Relaxed structures: P63/mmc Mg(0001) on R-3m B6O(01-12)

10 cells of Mg(0001) on 3 of B6O(01-12), with [1-100] along [2-1-10]; the film is strained by −1.3% and −2.0% in the plane and +0.9% along its normal. The learned potential PET-MAD placed the film on the substrate, for up to three pairs of terminations. DFT then relaxed up to 6 Å on each side of the interface, with the rest of the substrate held and the rest of the film rigid, and the same atoms of each slab alone.

The interface (B180Mg50O30), relaxed in r2SCAN+rVV10:
260
Lattice="0 5.3727 0 -15.3913 0 0 0 0 43.2" pbc="T T F"
B -14.52 2.69 6.687
B -9.39 2.69 6.687
B -4.259 2.69 6.687
B -13.144 1.88 6.949
B -8.013 1.88 6.949
B -2.883 1.88 6.949
B -13.145 3.498 6.954
B -8.014 3.498 6.954
B -2.884 3.498 6.954
O -15.271 0.002 7.26
O -10.141 0.002 7.26
O -5.011 0.002 7.26
B -14.65 1.202 7.613
B -9.52 1.202 7.613
B -4.389 1.202 7.613
B -14.649 4.173 7.613
B -9.519 4.173 7.613
B -4.388 4.173 7.613
B -12.081 2.689 8.049
B -6.951 2.689 8.049
B -1.82 2.689 8.049
B -10.436 2.688 8.08
B -5.305 2.688 8.08
B -0.175 2.688 8.08
B -13.071 1.252 8.549
B -7.941 1.252 8.549
B -2.81 1.252 8.549
B -13.075 4.124 8.553
B -7.944 4.124 8.553
B -2.814 4.124 8.553
O -12.453 0 9.004
O -7.322 0 9.004
O -2.192 0 9.004
B -14.61 1.81 9.314
B -9.479 1.81 9.314
B -4.349 1.81 9.314
B -14.61 3.564 9.317
B -9.479 3.564 9.317
B -4.349 3.564 9.317
B -13.098 2.687 9.564
B -7.968 2.687 9.564
B -2.837 2.687 9.564
B -11.728 0 10.296
B -6.597 0 10.296
B -1.467 0 10.296
B -15.339 0.896 10.527
B -10.209 0.896 10.527
B -5.078 0.896 10.527
B -15.341 4.478 10.528
B -10.211 4.478 10.528
B -5.08 4.478 10.528
O -12.392 2.687 10.879
O -7.262 2.687 10.879
O -2.131 2.687 10.879
B -11.755 1.412 11.32
B -6.625 1.412 11.32
B -1.494 1.412 11.32
B -11.755 3.961 11.32
B -6.625 3.961 11.32
B -1.494 3.961 11.32
B -14.414 0 11.757
B -12.726 0 11.79
B -9.284 0 11.757
B -7.596 0 11.79
B -4.153 0 11.757
B -2.465 0 11.79
B -15.385 1.412 12.227
B -10.255 1.412 12.227
B -5.124 1.412 12.227
B -15.385 3.961 12.227
B -10.255 3.961 12.227
B -5.124 3.961 12.227
O -14.76 2.686 12.676
O -9.629 2.686 12.676
O -4.499 2.686 12.676
B -11.794 0.89 13.018
B -6.664 0.89 13.018
B -1.533 0.89 13.018
B -11.794 4.483 13.018
B -6.664 4.483 13.018
B -1.533 4.483 13.018
B -10.277 0 13.267
B -5.146 0 13.267
B -0.016 0 13.267
B -14.05 2.686 13.986
B -8.92 2.686 13.986
B -3.79 2.686 13.986
B -12.533 1.796 14.235
B -7.402 1.796 14.235
B -2.272 1.796 14.235
B -12.533 3.576 14.235
B -7.402 3.576 14.235
B -2.272 3.576 14.235
O -14.698 0 14.577
O -9.567 0 14.577
O -4.437 0 14.577
B -14.072 1.275 15.026
B -8.942 1.275 15.026
B -3.811 1.275 15.026
B -14.072 4.098 15.026
B -8.942 4.098 15.026
B -3.811 4.098 15.026
B -15.043 2.686 15.496
B -11.601 2.686 15.463
B -9.913 2.686 15.496
B -6.47 2.686 15.463
B -4.782 2.686 15.496
B -1.34 2.686 15.463
B -12.572 1.275 15.934
B -7.441 1.275 15.934
B -2.311 1.275 15.934
B -12.572 4.098 15.934
B -7.441 4.098 15.934
B -2.311 4.098 15.934
O -11.946 0 16.383
O -6.816 0 16.383
O -1.685 0 16.383
B -14.111 1.796 16.724
B -8.981 1.796 16.724
B -3.85 1.796 16.724
B -14.111 3.576 16.724
B -8.981 3.576 16.724
B -3.85 3.576 16.724
B -12.594 2.686 16.973
B -7.463 2.686 16.973
B -2.333 2.686 16.973
B -11.237 0 17.692
B -6.107 0 17.692
B -0.976 0 17.692
B -14.85 0.89 17.942
B -9.72 0.89 17.942
B -4.589 0.89 17.942
B -14.85 4.483 17.942
B -9.72 4.483 17.942
B -4.589 4.483 17.942
O -11.885 2.686 18.283
O -6.754 2.686 18.283
O -1.624 2.686 18.283
B -11.259 1.412 18.732
B -6.129 1.412 18.732
B -0.998 1.412 18.732
B -11.259 3.961 18.732
B -6.129 3.961 18.732
B -0.998 3.961 18.732
B -13.918 0 19.169
B -12.23 0 19.202
B -8.787 0 19.169
B -7.1 0 19.202
B -3.657 0 19.169
B -1.969 0 19.202
B -14.889 1.412 19.64
B -9.759 1.412 19.64
B -4.628 1.412 19.64
B -14.889 3.961 19.64
B -9.759 3.961 19.64
B -4.628 3.961 19.64
O -14.265 2.686 20.098
O -9.145 2.685 20.093
O -3.997 2.687 20.084
B -11.298 0.889 20.429
B -6.172 0.888 20.419
B -1.034 0.891 20.433
B -11.298 4.484 20.425
B -6.173 4.481 20.422
B -1.034 4.485 20.433
B -14.908 0.003 20.68
B -4.654 0.001 20.674
B -9.78 5.37 20.683
B -13.561 2.691 21.413
B -8.436 2.679 21.401
B -3.289 2.69 21.395
B -6.924 1.79 21.621
B -12.03 3.575 21.645
B -6.925 3.569 21.624
B -12.029 1.796 21.655
B -1.768 1.801 21.659
B -1.77 3.581 21.659
O -14.201 0.007 21.997
O -3.935 0.005 21.976
O -9.077 5.363 21.995
B -8.447 1.261 22.444
B -3.316 1.278 22.433
B -13.568 4.105 22.446
B -8.449 4.089 22.449
B -3.318 4.106 22.433
B -13.566 1.282 22.453
B -5.969 2.678 22.825
B -14.547 2.697 22.938
B -11.087 2.689 22.885
B -9.4 2.675 22.931
B -4.293 2.691 22.881
B -0.848 2.693 22.911
B -6.912 1.245 23.305
B -12.04 4.13 23.321
B -6.915 4.102 23.313
B -12.037 1.258 23.352
B -1.812 1.279 23.362
B -1.814 4.108 23.362
O -6.309 5.36 23.69
O -11.467 0.004 23.798
O -1.226 0.007 23.852
B -13.563 1.814 24.138
B -3.36 1.8 24.126
B -3.364 3.591 24.126
B -8.396 1.79 24.152
B -8.401 3.534 24.156
B -13.568 3.585 24.154
B -6.847 2.67 24.322
B -12.042 2.714 24.393
B -1.845 2.695 24.425
Mg -14.872 0.008 25.034
Mg -5.008 0.028 25.093
Mg -8.714 5.308 25.648
Mg -2.346 0.024 25.666
Mg -11.927 4.991 25.735
Mg -10.096 2.537 25.767
Mg -4.075 2.705 26.195
Mg -13.241 2.359 26.384
Mg -0.765 2.732 26.44
Mg -7.115 2.622 26.502
Mg -0.838 0.199 28.315
Mg -10.173 0.313 28.392
Mg -7.037 0.206 28.482
Mg -3.968 0.245 28.466
Mg -13.206 0.231 28.651
Mg -11.651 2.986 28.812
Mg -8.68 2.983 28.843
Mg -14.708 2.939 28.931
Mg -5.488 2.933 28.918
Mg -2.455 2.928 28.858
Mg -13.211 2.04 31.324
Mg -10.133 2.04 31.324
Mg -7.055 2.04 31.324
Mg -3.976 2.04 31.324
Mg -0.898 2.04 31.324
Mg -14.75 4.726 31.324
Mg -11.672 4.726 31.324
Mg -8.594 4.726 31.324
Mg -5.516 4.726 31.324
Mg -2.437 4.726 31.324
Mg -13.21 0.254 33.939
Mg -10.132 0.254 33.939
Mg -7.053 0.254 33.939
Mg -3.975 0.254 33.939
Mg -0.897 0.254 33.939
Mg -14.749 2.94 33.939
Mg -11.671 2.94 33.939
Mg -8.592 2.94 33.939
Mg -5.514 2.94 33.939
Mg -2.436 2.94 33.939
Mg -13.211 2.039 36.576
Mg -10.133 2.039 36.576
Mg -7.054 2.039 36.576
Mg -3.976 2.039 36.576
Mg -0.898 2.039 36.576
Mg -14.75 4.726 36.576
Mg -11.672 4.726 36.576
Mg -8.593 4.726 36.576
Mg -5.515 4.726 36.576
Mg -2.437 4.726 36.576

The strained slab of P63/mmc Mg(0001) alone (Mg50), relaxed in r2SCAN+rVV10:
50
Lattice="0 5.3727 0 -15.3913 0 0 0 0 24" pbc="T T F"
Mg -5.489 4.745 6.75
Mg -13.182 2.058 6.754
Mg -10.106 2.057 6.755
Mg -7.028 2.058 6.752
Mg -3.949 2.058 6.754
Mg -0.87 2.057 6.752
Mg -14.722 4.744 6.755
Mg -11.644 4.743 6.751
Mg -8.567 4.744 6.753
Mg -2.411 4.743 6.754
Mg -13.178 0.283 9.39
Mg -10.103 0.283 9.388
Mg -7.024 0.282 9.388
Mg -3.946 0.279 9.389
Mg -0.867 0.278 9.387
Mg -14.722 2.968 9.389
Mg -11.641 2.969 9.389
Mg -8.564 2.969 9.389
Mg -5.485 2.967 9.388
Mg -2.409 2.964 9.389
Mg -13.183 2.056 11.998
Mg -10.105 2.056 11.998
Mg -7.027 2.056 11.998
Mg -3.949 2.056 11.998
Mg -0.87 2.056 11.998
Mg -14.723 4.743 11.998
Mg -11.644 4.743 11.998
Mg -8.566 4.743 11.998
Mg -5.488 4.743 11.998
Mg -2.409 4.743 11.998
Mg -13.182 0.271 14.613
Mg -10.104 0.271 14.613
Mg -7.026 0.271 14.613
Mg -3.947 0.271 14.613
Mg -0.869 0.271 14.613
Mg -14.721 2.957 14.613
Mg -11.643 2.957 14.613
Mg -8.565 2.957 14.613
Mg -5.486 2.957 14.613
Mg -2.408 2.957 14.613
Mg -13.183 2.056 17.25
Mg -10.105 2.056 17.25
Mg -7.027 2.056 17.25
Mg -3.948 2.056 17.25
Mg -0.87 2.056 17.25
Mg -14.722 4.742 17.25
Mg -11.644 4.742 17.25
Mg -8.566 4.742 17.25
Mg -5.487 4.742 17.25
Mg -2.409 4.742 17.25
